Relaxed structures from a DFT study of an interstitial N2 molecule in amorphous In-Ga-Zn oxide (In:Ga:Zn = 3:1:2)

They can include metastable forms and reference structures, such as a clean host or a free molecule. Learned potentials proposed many of the starting structures, and made any amorphous part.

A periodic cell (Ga12In36N2O96Zn24), relaxed in r2SCAN:
170
Lattice="12.8724 0 0 0 12.8724 0 0 0 12.8724" pbc="T T T"
O 0.719 3.077 0.086
O 8.3 9.389 0.052
O 4.623 2.257 0.231
O 8.878 5.131 0.235
In 11.639 11.902 0.334
In 2.502 11.976 0.296
In 1.739 7.627 0.425
Zn 8.126 11.345 0.403
O 3.834 10.49 0.515
Zn 2.375 2.097 0.638
Ga 11.916 2.503 0.87
O 11.901 4.982 1.058
Ga 7.155 5.337 1.128
In 5.79 0.835 1.17
Zn 8.476 2.447 1.27
O 7.479 7.133 1.344
Ga 11.893 8.669 1.327
O 12.309 0.706 1.354
Ga 4.97 7.487 1.441
Ga 0.892 4.575 1.509
In 4.658 3.946 1.606
O 10.388 7.622 1.557
Zn 10.14 4.965 1.765
O 3.188 7.346 1.789
O 2.36 0.54 1.949
O 2.608 3.728 1.897
O 7.085 3.72 1.948
O 11.533 10.376 1.938
O 10.242 2.878 1.986
In 7.585 9.09 2.08
N 9.791 0.057 2.165
O 5.437 5.818 2.22
O 0.688 8.54 2.155
O 7.513 11.124 2.159
Zn 4.521 10.569 2.262
O 7.476 1.156 2.366
O 5.561 8.868 2.543
O 12.824 2.957 2.632
O 5.054 12.417 2.694
O 4.957 2.361 3.014
N 10.301 12.454 3.009
O 1.13 5.63 3.129
In 0.557 0.873 3.261
O 9.154 5.479 3.304
In 2.159 7.981 3.509
In 3.668 0.867 3.632
Ga 11.187 2.921 3.574
O 3.322 9.899 3.646
In 9.825 7.385 3.66
In 7.055 12.409 3.694
In 6.887 2.741 3.794
O 8.732 9.113 3.838
Zn 2.352 3.991 4.022
In 12.38 10.02 3.997
O 0.791 11.785 4.039
Zn 5.571 5.887 4.202
O 11.704 7.812 4.322
O 11.635 1.434 4.631
O 2.109 1.987 4.571
O 8.906 2.64 4.745
O 4.07 4.68 4.725
In 5.008 8.964 4.682
In 12.745 5.924 4.763
O 3.647 7.316 4.795
O 11.264 4.274 4.875
O 6.356 10.674 4.878
O 6.402 7.442 5.023
O 8.739 12.006 5.006
O 6.794 4.432 5.112
O 1.08 9.021 5.102
Ga 8.172 10.273 5.135
O 6.644 1.035 5.186
In 2.319 10.857 5.249
Zn 10.609 12.657 5.249
In 8.934 4.734 5.278
O 3.596 12.655 5.486
O 1.643 5.063 5.751
O 9.305 6.787 5.772
O 11.498 11.025 5.75
Ga 3.225 6.015 6.032
Ga 8.182 1.508 6.091
Zn 5.196 3.852 6.102
Zn 5.2 11.691 6.202
O 4.098 10.048 6.333
In 11.041 2.688 6.414
O 9.859 0.97 6.705
In 2.722 1.412 6.67
In 7.578 7.489 6.695
O 12.641 6.552 6.8
O 8.416 9.591 6.838
Zn 10.81 7.155 6.891
O 4.615 2.366 7.089
O 9.467 4 7.248
In 0.7 8.495 7.194
Zn 10.243 10.315 7.153
O 1.486 10.637 7.244
O 0.508 0.854 7.29
O 4.477 5.354 7.304
O 2.603 7.405 7.428
Zn 0.937 5.085 7.604
Zn 4.17 8.652 7.625
O 12.348 3.68 7.705
O 11.431 8.894 7.656
O 7.544 2.125 7.767
In 12.703 11.805 7.764
O 6.193 11.986 7.812
O 2.14 3.049 7.896
O 6.118 8.359 7.978
O 7.406 5.803 8.073
In 5.726 1.123 8.318
Ga 0.544 2.306 8.416
O 10.737 11.781 8.405
O 3.379 0.353 8.521
Ga 7.711 3.904 8.481
Zn 9.563 0.735 8.603
Zn 5.644 6.421 8.591
In 7.099 10.264 8.582
O 10.242 6.528 8.679
In 3.762 4.159 8.906
In 2.872 11.234 8.93
In 10.786 4.45 9.025
O 10.676 2.205 9.226
O 3.517 9.27 9.34
O 5.99 3.761 9.417
O 1.85 5.276 9.365
O 0.487 8.209 9.431
In 2.462 7.298 9.672
In 11.05 8.237 9.676
O 8.815 9.658 9.688
O 0.896 11.448 9.685
Zn 8.596 6.345 9.758
O 8.482 12.72 9.883
O 8.836 4.331 9.968
O 4.376 6.306 10.004
O 0.468 2.084 10.226
O 5.441 1.109 10.386
Zn 3.394 1.166 10.418
In 10.042 11.353 10.414
O 6.107 10.265 10.52
O 12.184 4.679 10.589
O 3.36 3.188 10.716
Ga 11.517 1.818 10.787
O 11.373 9.872 10.913
O 3.659 11.583 10.922
Zn 0.779 0.021 10.978
In 0.567 9.707 11.023
Zn 5.567 12.112 11.028
In 1.324 3.995 11.087
O 7.492 7.152 11.063
O 11.719 0.027 11.161
Zn 7.523 9.123 11.166
O 10.372 6.969 11.274
In 5.714 3.044 11.4
Zn 5.66 6.446 11.467
O 2.327 8.526 11.529
In 4.229 9.557 11.463
Zn 8.166 0.64 11.565
Zn 9.145 3.717 11.775
O 2.263 0.793 11.974
In 12.031 6.041 12.147
O 10.755 2.611 12.237
O 7.748 2.37 12.256
O 9.645 12.062 12.425
O 5.111 7.961 12.546
O 5.838 4.846 12.613
O 12.64 8.088 12.574
O 0.673 11.179 12.566
O 6.679 12.536 12.56
O 1.32 5.638 12.676
In 9.01 7.341 12.766

A periodic cell (Ga12In36N2O96Zn24), relaxed in HSE06:
170
Lattice="12.8724 0 0 0 12.8724 0 0 0 12.8724" pbc="T T T"
O 8.268 9.366 0.048
O 0.679 3.063 0.085
O 4.687 2.236 0.236
O 8.874 5.13 0.231
In 11.66 11.878 0.346
In 2.5 11.977 0.302
In 1.733 7.581 0.414
Zn 8.134 11.323 0.392
O 3.859 10.53 0.518
Zn 2.345 2.085 0.639
Ga 11.903 2.453 0.879
O 11.898 5.015 1.081
Ga 7.144 5.33 1.11
In 5.818 0.8 1.16
Zn 8.469 2.458 1.274
O 7.465 7.122 1.331
Ga 11.906 8.64 1.35
O 12.313 0.67 1.368
Ga 4.957 7.474 1.44
Ga 0.874 4.54 1.504
In 4.664 3.921 1.599
O 10.371 7.642 1.553
O 2.62 3.707 1.836
Zn 10.127 4.952 1.764
O 3.179 7.361 1.789
O 2.365 0.526 1.956
O 10.248 2.87 1.991
O 7.094 3.729 1.96
O 11.591 10.351 1.978
N 9.776 0.043 2.146
O 0.702 8.437 2.13
In 7.565 9.077 2.067
O 7.479 11.111 2.142
O 5.421 5.8 2.205
Zn 4.56 10.588 2.263
O 7.472 1.159 2.361
O 5.553 8.852 2.545
O 12.817 2.911 2.618
O 5.075 12.444 2.702
N 10.318 12.471 2.978
O 4.951 2.393 3.05
O 1.12 5.509 3.143
In 0.567 0.869 3.273
O 9.178 5.492 3.319
In 2.191 8.08 3.492
In 3.678 0.883 3.627
Ga 11.198 2.921 3.576
O 3.336 9.941 3.647
In 9.841 7.388 3.654
In 7.096 12.406 3.69
In 6.887 2.735 3.792
O 8.685 9.061 3.826
Zn 2.341 4.003 4.019
In 12.36 10.061 4.033
O 0.788 11.802 4.061
Zn 5.589 5.864 4.189
O 11.715 7.806 4.301
O 11.627 1.445 4.65
O 2.114 1.985 4.562
O 8.909 2.68 4.744
O 4.053 4.721 4.733
In 12.76 5.927 4.748
In 5.007 8.967 4.682
O 3.6 7.366 4.813
O 11.288 4.279 4.859
O 6.361 10.671 4.867
O 8.777 11.943 4.943
O 6.787 4.416 5.113
O 6.358 7.429 5.053
O 1.069 9.066 5.085
Ga 8.169 10.243 5.119
O 6.714 1.027 5.17
In 8.925 4.751 5.276
In 2.322 10.88 5.257
Zn 10.588 12.668 5.277
O 3.589 12.656 5.467
O 1.639 5.083 5.774
O 9.291 6.793 5.779
O 11.494 11.037 5.77
Ga 3.219 6.029 6.023
Ga 8.177 1.608 6.121
Zn 5.155 3.854 6.104
Zn 5.205 11.697 6.182
O 4.1 10.057 6.314
In 11.043 2.717 6.396
O 9.835 1.005 6.705
In 2.733 1.408 6.667
In 7.567 7.499 6.688
O 12.642 6.575 6.773
O 8.412 9.584 6.827
Zn 10.805 7.141 6.896
O 4.65 2.265 6.964
O 9.495 4.006 7.226
In 0.701 8.504 7.173
Zn 10.246 10.303 7.18
O 0.554 0.846 7.315
O 4.447 5.345 7.319
O 1.487 10.636 7.251
O 2.59 7.422 7.439
Zn 0.92 5.111 7.606
Zn 4.145 8.686 7.625
O 12.362 3.663 7.706
O 11.439 8.879 7.66
O 7.491 2.195 7.768
In 12.725 11.81 7.777
O 6.181 11.988 7.812
O 2.196 3.043 7.921
O 6.105 8.367 7.963
O 7.406 5.818 8.078
In 5.702 1.122 8.301
Ga 0.586 2.317 8.414
O 10.769 11.782 8.412
O 3.379 0.348 8.531
Ga 7.663 3.935 8.514
Zn 9.639 0.713 8.603
Zn 5.631 6.438 8.567
In 7.066 10.264 8.577
O 10.279 6.506 8.693
In 3.728 4.244 8.98
In 10.782 4.421 9.02
In 2.866 11.246 8.957
O 10.683 2.216 9.25
O 3.501 9.286 9.35
O 5.95 3.794 9.447
O 1.819 5.303 9.384
O 0.499 8.215 9.43
In 2.458 7.321 9.668
In 11.142 8.176 9.673
O 8.763 9.711 9.678
O 0.901 11.441 9.697
Zn 8.625 6.349 9.769
O 8.542 12.74 9.892
O 8.831 4.332 9.959
O 4.363 6.319 9.992
O 0.473 2.093 10.221
O 5.444 1.12 10.366
Zn 3.391 1.206 10.417
In 10.043 11.326 10.416
O 6.075 10.257 10.517
O 12.16 4.685 10.6
O 3.324 3.214 10.744
Ga 11.533 1.817 10.797
O 11.387 9.848 10.851
O 3.651 11.576 10.935
Zn 0.781 0.018 10.986
In 0.569 9.705 11.035
Zn 5.553 12.113 11.021
In 1.29 4 11.098
O 7.491 7.151 11.057
Zn 7.508 9.121 11.149
O 11.734 0.035 11.182
O 10.368 6.976 11.282
In 5.734 3.035 11.409
Zn 8.158 0.649 11.545
Zn 5.656 6.447 11.466
O 2.317 8.522 11.539
In 4.215 9.562 11.481
Zn 9.156 3.718 11.768
O 2.271 0.785 11.98
O 7.758 2.377 12.247
O 10.755 2.597 12.244
In 12.009 6.033 12.165
O 9.695 11.978 12.44
O 5.083 7.952 12.545
O 6.701 12.532 12.537
O 5.837 4.837 12.605
O 12.631 8.077 12.573
O 0.682 11.165 12.576
O 1.299 5.615 12.671
In 9 7.341 12.767
